Relaxed structures: amorphous SiO2/HfO2 with an oxide layer of 75% Bi and 25% Sn

Each slab has the added oxide between SiO2 below and HfO2 above. Learned potentials melted, quenched and relaxed it. DFT then relaxed only its middle, for up to 12 steps.

A slab (Bi6Hf24O109Si24Sn2), relaxed in r2SCAN:
165
Lattice="10.5 0 0 0 10.5 0 0 0 30" pbc="T T F"
O 0.666 5.363 5.415
O 9.705 2.914 5.497
O 2.442 7.147 5.785
O 10.183 0.298 5.924
O 4.953 0.424 5.856
O 7.594 1.298 5.935
O 0.193 8.203 6.021
O 2.316 9.972 6.022
Si 10.303 4.247 6.231
Si 0.956 6.766 6.238
Si 9.18 1.547 6.274
O 4.221 5.457 6.263
O 5.508 2.968 6.391
Si 6.073 1.426 6.538
O 6.653 5.391 6.528
O 4.506 8.368 6.483
Si 0.749 9.684 6.487
Si 3.874 9.891 6.558
O 9.153 5.271 6.689
Si 3.725 6.947 6.721
Si 5.353 4.503 6.908
Si 7.882 5.614 7.534
O 0.578 3.699 7.552
O 0.909 6.389 7.837
O 9.308 1.839 7.872
O 6.154 0.969 8.103
O 0.769 9.697 8.12
O 3.804 10.355 8.122
O 7.91 7.113 8.184
O 3.369 6.848 8.317
O 5.13 4.514 8.529
Si 10.492 2.656 8.647
O 7.689 4.542 8.755
O 1.204 1.643 9.025
Si 2.011 6.292 9.023
Si 4.909 0.551 9.072
Si 0.937 0.103 9.468
Si 6.319 4.794 9.605
O 1.931 4.812 9.744
Si 7.781 7.179 9.832
O 4.386 1.879 9.855
O 9.617 2.787 10.053
O 6.368 6.335 10.122
O 7.677 8.736 10.204
O 5.446 10.028 10.179
O 10.056 0.181 10.337
O 1.892 7.335 10.261
O 2.099 10.195 10.526
O 8.925 6.447 10.68
O 6.193 3.697 10.762
Si 9.153 1.422 10.877
O 7.648 0.793 10.986
Si 6.834 9.853 10.986
Si 4.872 2.819 11.086
Si 2.18 4.377 11.301
O 3.692 3.863 11.451
Si 2.454 7.254 11.783
O 1.228 3.206 11.892
O 4.048 7.292 12.017
O 1.959 5.729 12.223
Si 2.21 10.088 12.153
O 9.475 1.896 12.422
O 5.295 1.966 12.377
O 1.836 8.548 12.55
O 6.457 9.358 12.485
O 3.702 10.474 12.643
Bi 8.793 5.894 12.754
O 1.185 0.631 12.867
Si 0.526 2.134 12.936
O 9.106 7.911 13.15
O 6.75 6.198 13.164
Sn 5.584 7.721 13.157
Si 4.441 1.15 13.518
O 8.718 10.375 14.2
O 3.441 2.113 14.324
O 7.561 3.442 14.34
Hf 7.518 1.449 14.397
O 0.58 2.675 14.422
O 5.642 0.725 14.543
Si 8.973 8.81 14.472
Bi 1.985 4.381 14.735
O 0.159 5.452 14.774
O 5.017 7.792 15.087
O 2.902 9.733 15.139
O 10.445 8.777 15.236
O 7.862 8.149 15.484
Bi 1.073 10.444 15.796
O 2.259 6.453 16.013
Sn 3.285 8.102 16.227
O 7.776 1.767 16.275
Hf 7.468 3.788 16.287
Bi 4.07 2 16.546
Bi 0.07 6.605 16.512
O 2.453 3.538 16.682
O 5.468 3.562 16.673
Hf 6.413 7.571 16.775
O 9.103 4.775 16.892
O 6.516 5.689 17.139
O 1.74 8.96 17.335
O 4.568 7.976 17.785
O 7.362 8.266 18.331
O 0.75 5.556 18.387
O 3.805 0.431 18.516
O 0.481 2.994 18.6
O 7.48 3.522 18.585
O 4.023 3.027 18.657
Hf 2.206 4.216 18.653
Hf 5.518 4.522 18.71
Bi 9.094 9.865 18.653
O 0.575 0.273 18.799
Hf 9.489 4.479 18.851
O 3.692 5.589 19.027
Hf 2.318 9.865 19.116
O 8.831 6.028 19.756
O 8.972 1.006 19.915
O 5.997 6.082 19.907
O 5.972 0.926 20.043
Hf 4.303 7.299 20.096
Hf 4.153 1.719 20.183
Hf 0.498 1.855 20.21
Hf 7.404 2.226 20.207
Hf 7.553 7.413 20.173
O 2.631 8.412 20.392
O 2.163 3.382 20.535
O 9.085 8.808 20.451
O 2.295 0.794 20.583
O 5.683 3.449 20.569
O 9.33 3.35 20.628
O 5.748 8.541 20.63
O 0.537 7.448 22.244
O 7.531 7.448 22.248
O 0.529 2.197 22.262
O 4.032 2.195 22.257
O 7.53 2.199 22.257
O 4.032 7.446 22.255
O 0.537 4.723 22.446
O 4.035 4.722 22.447
O 7.535 4.726 22.445
O 0.535 9.977 22.441
O 7.533 9.976 22.448
O 4.036 9.973 22.453
Hf 2.285 3.607 22.741
Hf 5.785 3.609 22.736
Hf 9.283 3.611 22.741
Hf 2.284 8.86 22.733
Hf 5.785 8.86 22.738
Hf 9.284 8.863 22.727
Hf 0.533 0.942 23.842
Hf 4.035 0.945 23.843
Hf 7.534 0.947 23.841
Hf 0.537 6.199 23.83
Hf 4.036 6.193 23.837
Hf 7.536 6.198 23.833
O 2.284 2.239 24.217
O 5.782 2.24 24.212
O 9.278 2.243 24.218
O 2.279 7.491 24.207
O 5.788 7.488 24.21
O 9.286 7.494 24.197
O 2.287 5.049 24.262
O 5.785 5.047 24.261
O 9.286 5.054 24.26
O 2.281 10.297 24.261
O 5.787 10.297 24.269
O 9.287 10.299 24.258

A slab (Bi6Hf24O109Si24Sn2), relaxed in r2SCAN:
165
Lattice="10.5 0 0 0 10.5 0 0 0 30" pbc="T T F"
O 9.567 7.525 5.306
O 6.724 8.22 5.285
O 1.742 6.793 5.762
O 4.538 7.1 5.806
Si 8.147 7.855 6.074
Si 5.357 8.448 6.223
Si 0.199 6.823 6.285
O 7.968 3.675 6.455
O 10.166 5.298 6.534
Si 3.17 6.574 6.534
O 4.016 9.436 6.565
O 6.979 1.038 6.747
O 5.403 3.307 6.735
O 3.407 5.007 6.786
O 7.877 6.436 6.919
O 8.493 9.266 6.856
Si 6.842 2.643 7.083
Si 8.683 5.002 7.14
O 6.141 8.973 7.58
Si 7.304 10.127 7.568
Si 4.506 4.257 7.701
O 0.11 7.643 7.686
O 3.148 7.397 7.939
Si 3.329 9.028 8.014
O 1.824 9.548 8.263
O 5.345 5.358 8.615
O 6.963 2.756 8.693
O 3.683 3.305 8.713
O 8.854 4.557 8.714
Si 0.592 8.653 8.85
O 7.638 0.006 9.094
O 9.391 1.949 9.34
O 4.172 9.455 9.33
O 10.077 9.801 9.334
Si 8.352 3.193 9.457
Si 9.043 0.414 9.795
Si 5.43 5.774 10.198
O 0.946 7.802 10.156
Si 3.824 3.249 10.364
O 4.873 7.257 10.529
Si 4.467 8.798 10.749
O 6.931 5.787 10.78
O 2.326 3.282 10.942
O 4.575 4.595 10.911
O 4.65 1.964 10.972
O 8.162 3.329 11.048
O 0.808 5.501 11.204
O 9.078 7.173 11.214
O 5.558 9.903 11.238
O 8.89 0.388 11.394
Si 0.215 7.01 11.363
Si 1.418 4.19 11.931
O 3.293 8.876 11.886
Si 5.265 0.828 11.957
Si 7.901 6.325 11.967
O 0.118 3.257 12.232
Si 9.047 3.62 12.386
O 6.707 1.214 12.637
Si 8.036 0.204 12.742
O 8.762 5.167 12.694
O 0.599 7.61 12.786
O 7.413 9.238 12.892
O 4.21 0.473 13.173
O 6.98 6.894 13.183
O 2.27 4.521 13.251
Si 3.743 9.406 13.367
O 8.63 2.805 13.693
O 4.985 8.457 13.812
Si 6.609 8.302 13.929
O 9.031 0.196 14.008
O 2.65 9.255 14.552
Bi 0.018 8.076 14.702
Bi 6.839 2.9 14.987
Bi 10.212 1.488 15.104
Sn 2.728 4.889 15.112
O 1.625 6.662 15.278
O 9.067 6.711 15.286
O 4.413 3.845 15.5
O 7.076 4.967 15.472
O 6.927 8.675 15.461
O 4.04 6.237 16.038
Sn 3.004 7.945 16.057
O 8.555 2.148 16.216
O 1.672 3.612 16.195
Si 8.164 5.905 16.332
O 10.492 10.312 16.446
Hf 5.434 5.048 17.029
O 4.447 8.776 17.135
Bi 3.543 2.079 17.156
O 6.431 3.225 17.161
O 6.947 6.675 17.173
O 9.033 5.135 17.441
Hf 6.545 8.796 17.476
O 6.707 0.229 17.643
O 1.817 8.48 17.574
Hf 7.647 1.91 18.074
Bi 0.584 3.858 18.064
O 4.237 3.742 18.224
Hf 10.475 9.634 18.264
O 8.508 8.762 18.507
O 2.013 2.303 18.59
O 4.094 0.591 18.722
O 9.332 0.818 18.741
O 1.662 5.505 18.665
Hf 3.308 9.175 18.938
O 5.415 5.735 18.99
O 1.577 10.268 19.282
O 8.634 3.148 19.506
O 5.386 8.833 19.471
O 6.298 2.112 19.709
Bi 8.552 5.286 19.874
O 10.476 7.683 20.007
Hf 5.016 3.8 20.125
O 3.198 7.573 20.181
Hf 5.372 0.477 20.374
Hf 2.195 1.337 20.433
Hf 1.479 6.386 20.395
Hf 8.652 8.599 20.536
Hf 5.185 6.912 20.557
Hf 9.277 1.535 20.664
O 0.482 2.296 20.786
O 3.921 2.267 20.784
O 7.145 7.378 20.765
O 0.03 5.025 20.939
O 6.731 4.675 20.971
O 3.709 5.11 20.979
O 10.073 10.125 20.956
O 3.525 10.173 20.987
O 7.249 10.22 20.951
O 1.776 0.95 22.603
O 5.288 0.951 22.601
O 8.781 0.957 22.601
O 1.785 6.199 22.596
O 5.28 6.202 22.598
O 8.78 6.205 22.595
O 1.782 3.67 22.792
O 5.281 3.672 22.788
O 8.781 3.677 22.796
O 1.779 8.922 22.793
O 5.28 8.924 22.797
O 8.78 8.927 22.792
Hf 0.032 4.789 23.078
Hf 3.531 4.788 23.079
Hf 7.03 4.791 23.078
Hf 0.03 10.042 23.084
Hf 3.53 10.036 23.084
Hf 7.03 10.042 23.085
Hf 1.78 2.203 24.186
Hf 5.282 2.205 24.183
Hf 8.781 2.204 24.187
Hf 1.779 7.45 24.181
Hf 5.279 7.451 24.184
Hf 8.779 7.455 24.18
O 0.033 6.158 24.55
O 0.028 0.909 24.561
O 3.533 0.908 24.553
O 7.035 0.91 24.561
O 3.531 3.35 24.609
O 0.032 3.352 24.61
O 7.028 3.353 24.607
O 3.531 6.155 24.554
O 7.029 6.159 24.553
O 0.028 8.599 24.609
O 3.527 8.598 24.612
O 7.03 8.6 24.61

A slab (Bi6Hf24O109Si24Sn2), relaxed in r2SCAN:
165
Lattice="10.5 0 0 0 10.5 0 0 0 30" pbc="T T F"
O 8.241 4.316 5.351
O 5.349 4.508 5.483
O 0.232 5.026 5.47
O 10.277 2.437 5.872
O 2.716 5.594 5.884
O 0.695 7.567 5.94
Si 9.689 3.949 6.056
O 0.072 10.287 6.119
Si 6.854 4.629 6.165
O 8.18 1.117 6.312
Si 1.188 6.043 6.287
O 2.595 9.152 6.299
Si 3.985 4.705 6.409
O 5.634 1.477 6.532
O 3.477 3.138 6.647
Si 0.996 9.025 6.607
Si 9.772 1.103 6.67
O 6.851 6.189 6.675
O 5.046 8.304 7.112
Si 7.044 1.832 7.227
Si 4.295 1.884 7.344
O 6.988 3.467 7.317
Si 3.743 9.258 7.448
Si 5.669 6.847 7.614
O 3.729 0.395 7.662
O 9.613 4.097 7.683
O 4.532 5.652 7.659
O 0.929 5.877 7.898
O 0.747 9.041 8.217
O 9.845 1.242 8.322
O 7.288 1.22 8.723
O 4.702 2.615 8.729
Si 10.188 5.199 8.722
O 8.308 9.14 8.692
O 3.22 8.6 8.841
O 8.946 6.193 9.006
O 6.398 7.083 9.039
Si 8.599 0.293 9.071
Si 8.057 7.574 9.334
Si 1.718 8.995 9.487
O 1.781 -0.001 10.02
O 0.328 4.563 10.045
Si 4.249 2.9 10.244
O 3.011 3.973 10.231
O 0.95 8.066 10.602
O 8.815 0.37 10.65
O 3.713 1.515 10.893
O 8.637 7.847 10.854
Si 1.522 3.94 10.961
O 1.211 2.341 11.127
O 5.487 3.445 11.12
Si 2.188 1.055 11.163
Si 10.122 7.945 11.607
Si 8.859 0.086 12.228
O 7.859 3.062 12.339
O 1.675 4.736 12.328
O 10.001 9.396 12.431
O 2.111 0.257 12.551
Si 6.254 3.261 12.582
Bi 4.387 5.756 12.662
O 10.269 6.805 12.674
O 9.712 1.315 12.966
O 7.503 10.31 13.001
Bi 3.679 9.027 13.235
O 6.038 4.713 13.302
O 5.657 2.067 13.434
Si 8.842 2.66 13.584
O 5.204 7.436 13.745
O 9.91 3.765 13.926
Hf 0.779 0.268 14.139
Bi 0.636 5.42 14.114
Bi 7.44 7.843 14.163
O 4.726 10.297 14.24
O 3.275 5.34 14.329
Hf 6.459 0.7 14.722
O 7.997 2.057 14.798
O 2.051 9.205 14.795
O 1.571 1.79 15.001
O 8.515 6.398 15.263
O 9.894 10.273 15.354
O 7.014 9.291 15.595
O 2.597 7.122 16.309
O 2.155 3.976 16.43
Bi 3.727 5.38 16.36
Si 2.329 8.701 16.39
O 5.425 1.229 16.521
Si 1.767 2.411 16.489
O 3.666 9.556 16.84
O 10.409 5.182 17.067
Sn 8.513 5.725 17.115
Hf 9.619 0.24 17.253
Si 4.154 0.539 17.307
O 2.95 1.597 17.255
O 1.053 9.047 17.288
O 0.451 1.987 17.351
O 7.928 1.162 17.473
O 6.74 6.695 17.465
O 7.187 4.256 17.807
O 8.902 9.019 18.045
Bi 6.798 8.77 18.065
Hf 6.519 2.372 18.205
O 4.716 0.461 18.829
O 9.394 6.657 18.892
O 4.33 6.826 18.872
O 4.901 3.693 18.961
O 0.081 0.162 19.119
O 9.72 3.55 19.131
Sn 0.402 5.214 19.071
Hf 5.892 5.591 19.201
Hf 0.398 8.636 19.293
Hf 0.619 2.026 19.564
O 1.864 3.899 19.558
O 1.518 6.805 19.589
O 6.852 7.531 19.881
O 7.208 2.227 19.966
O 2.268 9.135 20.085
O 2.371 1.599 20.389
Hf 3.345 7.268 20.512
Hf 3.699 0.062 20.632
Hf 3.619 3.396 20.553
O 7.29 5.125 20.593
Hf 8.521 3.455 20.735
Hf 8.506 6.891 20.748
O 4.395 5.337 20.998
O 9.848 8.447 20.979
O 9.886 5.269 21.094
O 4.589 8.774 21.111
O 4.707 1.806 21.175
O 9.97 2.006 21.155
O 3.425 0.024 22.769
O 8.675 0.026 22.771
O 3.427 3.53 22.77
O 8.676 3.524 22.771
O 3.426 7.025 22.77
O 8.675 7.027 22.77
O 0.702 0.024 22.967
O 5.955 0.026 22.967
O 0.706 3.525 22.966
O 5.955 3.525 22.968
O 0.704 7.021 22.967
O 5.955 7.027 22.965
Hf 4.843 1.775 23.251
Hf 10.091 1.775 23.253
Hf 4.841 5.276 23.253
Hf 10.091 5.273 23.253
Hf 4.841 8.776 23.252
Hf 10.09 8.772 23.252
Hf 2.177 0.023 24.354
Hf 7.429 0.025 24.358
Hf 2.179 3.524 24.356
Hf 7.428 3.525 24.357
Hf 2.178 7.022 24.356
Hf 7.427 7.025 24.355
O 3.475 1.776 24.722
O 8.726 1.778 24.728
O 3.475 5.278 24.729
O 8.722 5.276 24.725
O 3.476 8.775 24.727
O 8.726 8.775 24.729
O 1.034 1.775 24.779
O 6.283 1.775 24.782
O 1.032 5.273 24.783
O 6.281 5.277 24.78
O 1.034 8.773 24.777
O 6.284 8.777 24.779

A slab (Bi6Hf24O109Si24Sn2), relaxed in r2SCAN:
165
Lattice="10.5 0 0 0 10.5 0 0 0 30" pbc="T T F"
O 6.974 1.133 5.4
O 1.548 0.157 5.624
O 4.211 0.313 5.581
O 9.504 0.503 5.59
O 8.792 3.213 5.59
Si 8.408 1.641 5.989
O 10.424 8.464 6.118
O 9.564 5.928 6.238
Si 5.689 0.572 6.251
Si 2.854 0.858 6.296
Si 0.152 10.073 6.284
O 3.076 2.492 6.371
Si 8.686 4.574 6.535
O 7.142 5.053 6.517
O 6.045 9.573 6.745
Si 9.586 7.378 7.015
O 4.683 4.481 7.133
O 8.088 7.968 7.114
O 5.433 1.809 7.287
Si 4.251 2.934 7.433
O 8.391 1.663 7.623
Si 5.97 5.375 7.58
O 5.741 6.997 7.659
Si 6.633 8.383 7.658
O 2.651 0.529 7.907
O 0.215 10.229 7.919
O 0.504 2.255 7.961
O 9.149 4.119 8.029
Si 9.465 2.589 8.425
Si 1.196 0.878 8.54
O 10.138 7.206 8.548
O 3.826 2.789 8.973
O 6.43 4.784 9.016
O 6.766 9.087 9.1
O 9.676 2.507 10.046
Si 0.076 7.667 10.048
O 1.347 0.853 10.106
O 1.699 7.789 10.19
Si 3.361 3.138 10.506
Si 5.781 4.813 10.521
Si 6.748 9.782 10.54
O 5.453 0.245 10.627
O 10.056 9.118 10.578
O 4.153 4.557 10.691
O 8.078 0.142 10.877
Si 0.503 2.009 10.875
O 1.703 3.186 10.929
O 10.032 6.523 11.061
O 6.095 6.235 11.175
O 6.576 3.662 11.296
O 4.097 7.944 11.263
O 3.92 2.076 11.585
Si 2.518 7.917 11.586
Si 9.444 10.187 11.625
O 6.602 8.672 11.707
Si 5.502 7.516 11.944
Si 5.001 0.951 12.01
O 10.321 1.056 12.022
O 2.104 9.289 12.393
O 2.197 6.64 12.539
O 6.329 1.522 12.741
Bi 0.375 5.701 12.744
Si 6.817 3.09 12.788
O 9.127 9.504 13.046
O 4.357 10.422 13.078
O 8.363 3.22 13.204
O 5.373 7.216 13.51
Si 2.917 9.948 13.651
O 5.797 3.724 13.889
O 10.152 7.205 14.053
O 2.181 0.773 14.248
Si 9.428 8.628 14.376
O 3.08 8.815 14.805
Bi 8.874 1.823 14.877
O 0.313 2.506 15.097
O 8.03 8.245 15.144
Bi 7.991 5.973 15.247
Sn 4.468 7.286 15.22
O 10.32 9.58 15.337
Si 1.734 1.806 15.431
O 2.728 3.051 15.733
O 5.939 5.773 15.83
O 7.845 3.465 15.921
Hf 5.913 3.561 15.861
O 3.218 6.089 16.125
O 5.532 1.619 16.563
O 5.115 8.49 16.629
Bi 6.823 9.819 16.744
O 1.71 0.875 16.804
Bi 1.291 9.227 16.78
O 8.627 0.88 17.026
Hf 2.85 4.449 17.162
O 8.514 6.205 17.194
O 4.841 3.913 17.556
O 1.196 5.192 17.989
Hf 5.044 1.923 18.461
Bi 5.067 6.962 18.543
O 0.309 10.141 18.533
O 7.136 8.364 18.61
O 2.92 2.868 18.687
O 6.515 0.357 18.763
O 7.021 2.837 18.787
O 2.994 8.133 18.795
O 3.557 0.439 18.905
Hf 8.517 1.423 18.86
O 10.37 2.394 18.915
Hf 1.62 1.204 19.046
Hf 8.451 6.762 19.037
O 10.389 7.58 18.973
O 3.508 5.495 19.259
Sn 1.682 6.613 19.331
O 6.635 5.782 19.627
O 8.957 5.05 20.027
O 8.688 10.43 20.242
Hf 10.384 9.16 20.346
Hf 10.395 3.772 20.41
Hf 3.168 3.912 20.437
Hf 7.039 4.011 20.378
Hf 3.471 9.466 20.409
Hf 6.78 9.466 20.395
O 5.085 3.1 20.586
O 5.12 7.978 20.591
O 1.606 10.421 20.629
O 1.427 5.095 20.693
O 1.649 2.538 20.853
O 8.613 2.667 20.886
O 1.586 7.882 20.927
O 8.58 7.937 20.854
O 5.144 10.481 20.916
O 3.354 3.794 22.51
O 6.866 3.792 22.513
O 10.362 3.794 22.513
O 3.358 9.042 22.505
O 6.866 9.042 22.507
O 10.361 9.043 22.506
O 3.357 1.265 22.705
O 6.862 1.265 22.702
O 10.359 1.266 22.708
O 3.36 6.514 22.706
O 6.859 6.513 22.702
O 10.358 6.513 22.706
Hf 1.608 2.381 22.997
Hf 5.109 2.379 22.989
Hf 8.611 2.383 22.995
Hf 1.608 7.628 22.988
Hf 5.11 7.629 22.99
Hf 8.609 7.63 22.988
Hf 3.358 5.043 24.097
Hf 6.859 5.045 24.096
Hf 10.358 5.043 24.099
Hf 3.358 10.29 24.092
Hf 6.861 10.294 24.092
Hf 10.359 10.29 24.093
O 1.608 0.936 24.523
O 5.11 0.938 24.515
O 8.609 0.94 24.522
O 1.611 3.747 24.473
O 5.106 3.748 24.461
O 8.614 3.748 24.471
O 1.608 6.19 24.52
O 5.111 6.19 24.523
O 8.605 6.192 24.52
O 1.611 8.994 24.462
O 5.11 8.997 24.461
O 8.612 8.997 24.463

A slab (Bi6Hf24O109Si24Sn2), relaxed in r2SCAN:
165
Lattice="10.5 0 0 0 10.5 0 0 0 30" pbc="T T F"
O 3.003 5.303 5.4
O 2.218 7.992 5.433
O 0.328 6.162 5.633
O 0.389 10.054 5.67
Si 1.937 6.441 5.938
O 3.007 0.001 5.963
O 3.948 2.685 5.953
O 8.006 0.011 6.091
Si 4.059 4.326 6.246
O 5.602 4.932 6.18
O 9.13 8.247 6.159
Si 1.809 9.397 6.195
O 8.254 5.712 6.397
Si 9.542 6.713 6.511
Si 9.46 9.825 6.454
Si 3.913 1.186 6.672
O 5.473 0.71 6.828
Si 6.841 5.403 7.177
Si 6.946 0.243 7.334
O 2.064 6.485 7.563
O 3.537 4.511 7.726
O 1.465 8.93 7.758
O 9.767 10.467 7.944
O 6.519 6.773 8
O 10.076 6.903 8.037
O 3.166 1.264 8.118
O 7.048 4.171 8.232
O 6.835 9.361 8.204
O 7.665 1.368 8.285
Si 1.074 7.456 8.398
Si 9.141 1.09 8.96
Si 6.793 7.977 9.059
O 10.055 2.446 9.196
Si 3.69 4.672 9.328
O 5.446 2.311 9.367
Si 3.859 1.884 9.47
Si 6.299 3.698 9.566
O 5.21 4.856 9.822
O 3.135 3.258 9.9
O 1.026 7.345 10.011
O 8.072 7.708 9.972
O 0.796 4.589 10.134
O 2.983 5.872 10.078
O 5.538 8.051 10.137
O 9.028 0.327 10.404
O 3.675 0.747 10.549
Si 0.268 3.111 10.487
Si 1.501 5.949 10.72
O 7.331 3.757 10.796
O 1.269 2.031 11.145
O 9.201 5.8 11.289
Si 8.47 7.261 11.47
O 9.67 3.257 11.668
Si 8.514 4.357 11.724
Si 5.015 8.117 11.687
O 3.717 9.098 11.892
Si 9.121 10.245 11.917
Si 3.788 0.204 12.04
O 9.215 8.6 12.034
O 1.55 6.034 12.32
O 4.546 6.724 12.329
O 7.291 6.741 12.477
O 10.483 0.27 12.637
Si 1.135 1.426 12.642
O 6.151 8.893 12.562
O 7.839 0.31 12.729
O 5.157 0.762 12.704
O 2.527 0.636 12.963
O 8.049 4.416 13.273
Si 6.383 10.328 13.262
Bi 3.194 5.875 13.626
O 1.007 2.586 13.736
Si 7.418 5.829 13.837
O 6.036 5.478 14.585
O 8.53 6.527 14.787
O 6.285 10.244 14.849
O 2.352 7.288 14.962
Bi 1.362 9.074 15
O 9.681 1.104 15.276
Bi 10.171 3.083 15.254
O 10.032 8.619 15.986
O 4.421 2.233 16.125
O 7.116 2.462 16.138
Bi 5.912 4.133 16.347
Sn 6.032 0.814 16.496
O 1.274 2.837 16.616
Bi 8.267 7.153 16.752
Sn 9.7 10.48 16.834
O 1.282 10.403 17.022
O 7.774 5.048 17.067
Hf 2.824 1.734 17.169
O 7.757 10.194 17.181
O 4.343 10.445 17.216
O 3.173 3.238 18.598
O 9.413 6.283 18.661
O 9.756 0.871 18.773
Bi 0.942 4.718 18.777
O 9.692 8.932 18.839
O 6.194 0.865 18.894
O 6.167 3.55 18.872
O 9.541 3.577 18.869
O 2.956 5.992 18.913
O 2.686 8.794 18.95
O 2.655 0.81 19.031
O 6.097 6.059 18.976
O 6.175 8.819 18.957
Hf 7.898 4.732 19.176
Hf 4.437 9.92 19.219
Hf 1.012 9.941 19.3
Hf 7.845 9.976 19.287
Hf 4.505 4.757 19.362
Hf 9.696 2.185 20.381
O 1.054 3.231 20.392
Hf 2.695 7.333 20.413
Hf 9.681 7.383 20.394
Hf 2.776 2.171 20.512
Hf 6.206 2.164 20.457
Hf 6.175 7.395 20.473
O 7.923 3.248 20.699
O 0.865 5.968 20.714
O 0.919 8.481 20.697
O 4.423 8.456 20.715
O 7.958 8.49 20.692
O 4.461 3.31 20.821
O 0.905 0.733 20.899
O 4.465 0.725 20.872
O 7.969 0.748 20.865
O 7.987 5.962 20.861
O 4.455 5.971 20.974
O 2.694 1.86 22.572
O 6.191 1.861 22.569
O 9.692 1.862 22.57
O 2.694 7.108 22.556
O 6.198 7.111 22.555
O 9.701 7.108 22.553
O 6.196 4.582 22.748
O 2.697 4.579 22.755
O 9.696 4.581 22.753
O 2.696 9.833 22.76
O 6.194 9.835 22.764
O 9.697 9.835 22.757
Hf 0.947 5.696 23.036
Hf 4.446 5.697 23.035
Hf 7.946 5.699 23.034
Hf 0.946 0.449 23.052
Hf 4.445 0.45 23.056
Hf 7.946 0.45 23.053
Hf 6.195 3.117 24.149
Hf 2.695 8.357 24.144
Hf 6.196 8.359 24.145
Hf 9.698 8.357 24.141
Hf 2.696 3.114 24.154
Hf 9.694 3.115 24.151
O 0.941 1.815 24.526
O 4.447 1.818 24.529
O 7.943 1.82 24.525
O 0.946 7.06 24.512
O 4.449 7.065 24.507
O 7.948 7.066 24.507
O 0.946 4.258 24.569
O 4.447 4.263 24.57
O 7.943 4.264 24.568
O 0.946 9.502 24.573
O 4.442 9.506 24.579
O 7.949 9.506 24.574
